Relaxed point defects in MnAlZr (Imma)

Each is one defect in a periodic cell, named by the atoms that it adds and removes. Nearby atoms may have rearranged, and its site needn't be the most stable one. Unless it was free, the lattice is the bulk crystal's, which may come from another functional.

One Zr vacancy (Al16Mn16Zr15, net moment 41.2 μB), relaxed in r2SCAN:
47
Lattice="5.3068 5.3397 -7.3614 5.3068 5.3397 7.3614 5.3068 -5.3397 7.3614" pbc="T T T"
Mn 5.307 5.338 -7.335
Zr 5.307 4.06 -4.554
Mn 2.668 2.674 -3.676
Mn 7.945 2.674 -3.676
Al 3.967 3.984 -1.811
Al 6.646 3.984 -1.811
Al 9.292 3.987 -1.826
Zr 2.655 1.335 -0.931
Zr 7.958 1.335 -0.931
Zr 7.986 6.675 -0.95
Mn 5.307 0.01 -0.001
Mn 5.307 2.66 -0.001
Mn 10.614 2.672 0.027
Mn 5.307 5.304 0.048
Mn 10.614 5.341 0.014
Mn 10.614 8.008 0.014
Zr 7.972 4.01 0.933
Al 1.349 1.335 1.817
Al 3.99 1.335 1.821
Al 6.624 1.335 1.821
Al 9.264 1.335 1.817
Al 6.642 6.675 1.849
Al 9.297 6.675 1.849
Al 11.931 6.675 1.849
Zr 5.307 -1.334 2.742
Zr 5.307 4.003 2.742
Zr 10.614 3.949 2.807
Mn 2.714 -0.014 3.667
Mn 7.9 -0.014 3.667
Mn 2.714 2.683 3.667
Mn 7.9 2.683 3.667
Mn 7.975 5.336 3.686
Mn 13.252 5.336 3.686
Zr 5.307 1.335 4.638
Zr 10.614 6.675 4.616
Al 6.628 -1.352 5.536
Al 6.628 4.022 5.536
Al 9.274 4.025 5.55
Al 11.953 4.025 5.55
Al 14.599 4.022 5.536
Zr 7.935 1.335 6.412
Mn 10.614 2.705 7.409
Zr 7.948 -1.33 8.294
Zr 7.948 4 8.294
Zr 13.279 4 8.294
Al 9.279 1.335 9.21
Zr 10.614 1.335 11.982

One Mn vacancy (Al16Mn15Zr16, net moment 35.3 μB), relaxed in r2SCAN:
47
Lattice="5.3068 5.3397 -7.3614 5.3068 5.3397 7.3614 5.3068 -5.3397 7.3614" pbc="T T T"
Zr 5.307 4 -4.589
Mn 2.653 2.67 -3.681
Mn 7.956 5.339 -3.679
Al 3.983 4 -1.841
Al 6.631 4 -1.841
Al 9.287 3.994 -1.837
Zr 2.709 1.341 -0.948
Zr 7.904 1.341 -0.948
Zr 7.965 6.698 -0.923
Mn 5.307 0 0
Mn 5.307 2.676 0.008
Mn 5.307 5.34 0
Mn 10.614 8.055 0.018
Zr 7.965 3.981 0.923
Al 1.327 1.314 1.84
Al 3.981 1.339 1.846
Al 6.633 1.339 1.846
Al 9.287 1.314 1.84
Al 9.287 6.686 1.837
Zr 10.614 3.983 2.733
Zr 5.307 -1.333 2.757
Zr 5.307 4.008 2.756
Mn 2.653 -2.67 3.681
Mn 7.964 -0.001 3.683
Mn 2.653 2.67 3.681
Mn 7.96 2.67 3.681
Mn 7.956 5.34 3.679
Zr 10.614 1.332 4.605
Zr 5.307 1.357 4.628
Zr 10.614 6.672 4.605
Al 6.633 -1.346 5.524
Al 6.634 4.026 5.522
Al 9.288 4 5.516
Al 11.94 4 5.516
Zr 7.956 1.358 6.439
Mn 5.307 -2.715 7.343
Mn 5.307 0 7.361
Mn 10.614 2.664 7.353
Zr 7.956 -1.358 8.284
Zr 8.016 3.999 8.309
Zr 13.211 3.999 8.309
Al 6.633 1.346 9.199
Al 9.289 1.339 9.202
Al 11.938 1.339 9.202
Mn 7.964 0.001 11.04
Zr 10.614 1.34 11.95
Al 9.287 -1.314 12.883

One Al vacancy (Al15Mn16Zr16, net moment 39.4 μB), relaxed in r2SCAN:
47
Lattice="5.3068 5.3397 -7.3614 5.3068 5.3397 7.3614 5.3068 -5.3397 7.3614" pbc="T T T"
Zr 5.293 3.974 -4.601
Mn 2.654 2.671 -3.681
Mn 7.956 2.671 -3.683
Mn 7.908 5.338 -3.745
Al 3.98 4.005 -1.84
Al 6.633 4.015 -1.845
Zr 2.677 1.335 -0.967
Zr 7.959 1.335 -0.931
Zr 7.954 6.675 -0.942
Mn 5.312 2.668 -0.006
Mn 5.306 5.338 0.001
Mn 0.052 -0.001 0.064
Zr 7.959 4.002 0.938
Al 3.959 1.335 1.806
Al 6.634 1.335 1.84
Al 6.634 6.675 1.84
Al 9.284 6.675 1.836
Al 9.308 1.335 1.875
Zr 5.308 -1.333 2.743
Zr 5.308 4.002 2.743
Zr 10.6 4.036 2.761
Mn 13.215 2.671 3.616
Mn 7.955 0.002 3.687
Mn 7.955 2.668 3.687
Mn 7.961 5.338 3.68
Mn 13.263 5.338 3.678
Zr 5.308 1.335 4.612
Zr 10.59 1.335 4.647
Zr 10.613 6.675 4.613
Al 3.98 -1.335 5.521
Al 6.634 -1.345 5.525
Al 3.98 4.005 5.521
Al 6.634 4.015 5.525
Al 9.287 4.005 5.521
Al 11.94 3.994 5.517
Zr 7.961 1.335 6.429
Mn 5.359 -2.669 7.426
Mn 5.311 -0.001 7.364
Mn 5.311 2.671 7.364
Mn 10.613 2.671 7.362
Mn 10.618 5.342 7.355
Zr 7.974 -1.304 8.282
Zr 7.974 3.974 8.282
Zr 13.266 4.007 8.299
Al 6.634 1.335 9.202
Al 9.29 1.335 9.206
Zr 10.62 1.335 11.984
